Crystal record: AgNiI4 (C2)

AgNiI4 was modelled from AgFeI4 (I-4; itself a constructed crystal) by replacing Fe by Ni.

Method
We optimised the atoms and lattice with plane-wave PBEsol in VASP, keeping the symmetry. We then ran the hybrid HSE06 (VASP) and r2SCAN (VASP) on the result.

Computing times, on virtual CPUs of a shared AMD EPYC server
Method | k-points | One run
PBEsol (VASP) | 4×4×3 | not given
r2SCAN (VASP) | 4×4×3 | not given
HSE06 (VASP) | 2×2×2 | not given
PBEsol+DMFT (w2dynamics) | 6×6×6 | 13 min on 8 CPUs
One run is the wall time to compute the 12-atom cell from scratch, at fixed geometry with those k-points, plus any analysis of its bands, orbitals and charges, which differs between methods. DMFT's k-points and times are for primitive cells, which can have fewer atoms, and one run covers its bands and all the iterations of its loop.

Spin-orbit coupling is left out of the properties listed below, though the crystal holds I. The formation energy's elemental references include the I2 molecule. Bulk AgNiI4 was computed with one antiparallel order, which can lower its symmetry. At its relaxed geometry under PBEsol, the parallel order ends about 40 meV per magnetic atom higher, and no other order was tried.

Properties
Band gap (eV): PBEsol gives 0.00, HSE06 gives 0.85, r2SCAN gives 0.15
Formation energy (eV/atom): PBEsol gives −0.250
Volume per atom (Å³): PBEsol gives 33.62

It has no band gap in PBEsol. Dynamical mean-field theory (PBEsol+DMFT in w2dynamics; U = 8.9 eV and J = 0.93 eV on Ni d; a static U of 3 eV on I p) describes the paramagnet at 600 K. Such results depend on U and J, and some true Mott insulators stay metals. The paramagnet is a Fermi liquid. It has a mass enhancement of 1.4 and no large unscreened d moment.

Stability
The machine-learned potential PET-OMat-S relaxes the crystal into a higher symmetry, or very nearly so.

Structure
The crystal is monoclinic (C2). Its 12-atom cell in extended XYZ format, in Å:
12
Lattice="-2.9906 3.0401 -5.4854 2.9906 -3.0401 -5.4854 -6.0481 -6.1468 0" pbc="T T T"
Ni -3.041 -6.13 -8.22
Ni -3.007 -0.017 -8.22
Ag 0 0 -0.01
Ag -3.024 -3.073 -5.495
I -4.649 -7.447 -6.882
I -4.329 -4.526 -9.573
I -1.433 -4.814 -6.882
I -4.743 -4.694 -4.088
I -4.615 -1.333 -6.882
I -1.305 -1.453 -4.088
I -1.399 1.3 -6.882
I -1.719 -1.621 -9.573

Ni has 4 I at 2.46 to 2.47 Å; Ag has 4 I at 2.74 to 2.75 Å.